Relaxed crystal structures

TiMnH4 (P4/mmm), relaxed in r2SCAN:
{"group": "P4/mmm", "cell": {"a": 3.085, "c": 4.328}, "sites": [["Ti", "1a", 0, 0, 0], ["Mn", "1d", 0.5, 0.5, 0.5], ["H", "4i", 0, 0.5, 0.2553]]}

TiCoNi2H (P4/mmm), relaxed in r2SCAN:
{"group": "P4/mmm", "cell": {"a": 3.563, "c": 3.711}, "sites": [["Ti", "1a", 0, 0, 0], ["Co", "1c", 0.5, 0.5, 0], ["Ni", "2e", 0, 0.5, 0.5], ["H", "1d", 0.5, 0.5, 0.5]]}

Ti3Ni11H2 (Cmmm), relaxed in r2SCAN:
{"group": "Cmmm", "cell": {"a": 3.572, "b": 25.14, "c": 3.604}, "sites": [["Ti", "2a", 0, 0, 0], ["Ti", "4i", 0, 0.1422, 0], ["Ni", "2c", 0.5, 0, 0.5], ["Ni", "4i", 0, 0.4295, 0], ["Ni", "4j", 0, 0.0705, 0.5], ["Ni", "4j", 0, 0.3597, 0.5], ["Ni", "4i", 0, 0.2888, 0], ["Ni", "4j", 0, 0.2134, 0.5], ["H", "4j", 0, 0.2863, 0.5]]}

TiNi4H (Cmmm), relaxed in r2SCAN:
{"group": "Cmmm", "cell": {"a": 3.578, "b": 17.964, "c": 3.618}, "sites": [["Ti", "4i", 0, 0.0995, 0], ["Ni", "2b", 0.5, 0, 0], ["Ni", "2d", 0, 0, 0.5], ["Ni", "4j", 0, 0.4027, 0.5], ["Ni", "4i", 0, 0.3038, 0], ["Ni", "4j", 0, 0.1989, 0.5], ["H", "4j", 0, 0.3007, 0.5]]}

Mn4B4H (Pmm2), relaxed in r2SCAN:
{"group": "Pmm2", "cell": {"a": 3.012, "b": 2.963, "c": 7.842}, "sites": [["Mn", "1a", 0, 0, 0.139], ["Mn", "1d", 0.5, 0.5, 0.3562], ["Mn", "1c", 0.5, 0, 0.645], ["Mn", "1b", 0, 0.5, 0.8494], ["B", "1d", 0.5, 0.5, 0.0496], ["B", "1a", 0, 0, 0.4443], ["B", "1b", 0, 0.5, 0.5681], ["B", "1c", 0.5, 0, 0.9236], ["H", "1c", 0.5, 0, 0.2484]]}

Ti3MnNi12H4 (P4/mmm), relaxed in r2SCAN:
{"group": "P4/mmm", "cell": {"a": 3.635, "c": 14.424}, "sites": [["Mn", "1a", 0, 0, 0], ["Ti", "2g", 0, 0, 0.2562], ["Ti", "1b", 0, 0, 0.5], ["Ni", "1c", 0.5, 0.5, 0], ["Ni", "4i", 0, 0.5, 0.1332], ["Ni", "2h", 0.5, 0.5, 0.2581], ["Ni", "4i", 0, 0.5, 0.3787], ["Ni", "1d", 0.5, 0.5, 0.5], ["H", "2f", 0, 0.5, 0], ["H", "2h", 0.5, 0.5, 0.1339]]}

TiNi4H (P4/mmm), relaxed in r2SCAN:
{"group": "P4/mmm", "cell": {"a": 3.592, "c": 18.009}, "sites": [["Ti", "2g", 0, 0, 0.2032], ["Ti", "2g", 0, 0, 0.4011], ["Ni", "1a", 0, 0, 0], ["Ni", "1c", 0.5, 0.5, 0], ["Ni", "4i", 0, 0.5, 0.1058], ["Ni", "2h", 0.5, 0.5, 0.2053], ["Ni", "4i", 0, 0.5, 0.3032], ["Ni", "2h", 0.5, 0.5, 0.4016], ["Ni", "2e", 0, 0.5, 0.5], ["H", "2f", 0, 0.5, 0], ["H", "2h", 0.5, 0.5, 0.1033]]}

TiNi4H (Cmmm), relaxed in r2SCAN:
{"group": "Cmmm", "cell": {"a": 3.591, "b": 54.038, "c": 3.593}, "sites": [["Ti", "4i", 0, 0.0329, 0], ["Ti", "4i", 0, 0.0988, 0], ["Ti", "4i", 0, 0.1648, 0], ["Ni", "2b", 0.5, 0, 0], ["Ni", "2d", 0, 0, 0.5], ["Ni", "4j", 0, 0.4672, 0.5], ["Ni", "4j", 0, 0.4017, 0.5], ["Ni", "4j", 0, 0.3363, 0.5], ["Ni", "4j", 0, 0.0656, 0.5], ["Ni", "4j", 0, 0.1312, 0.5], ["Ni", "4j", 0, 0.1972, 0.5], ["Ni", "4i", 0, 0.4344, 0], ["Ni", "4i", 0, 0.3688, 0], ["Ni", "4i", 0, 0.3031, 0], ["Ni", "4i", 0, 0.2329, 0], ["Ni", "4j", 0, 0.2682, 0.5], ["H", "4j", 0, 0.3019, 0.5], ["H", "4i", 0, 0.2671, 0], ["H", "4j", 0, 0.2322, 0.5]]}

TiNi4H (P4/m), relaxed in r2SCAN:
{"group": "P4/m", "cell": {"a": 8.027, "c": 3.611}, "sites": [["Ti", "4j", 0.2014, 0.3992, 0], ["Ni", "1a", 0, 0, 0], ["Ni", "1c", 0.5, 0.5, 0], ["Ni", "4j", 0.3003, 0.0994, 0], ["Ni", "4k", 0.0999, 0.1998, 0.5], ["Ni", "4k", 0.4017, 0.3027, 0.5], ["Ni", "2f", 0, 0.5, 0.5], ["H", "4k", 0.2959, 0.1007, 0.5]]}
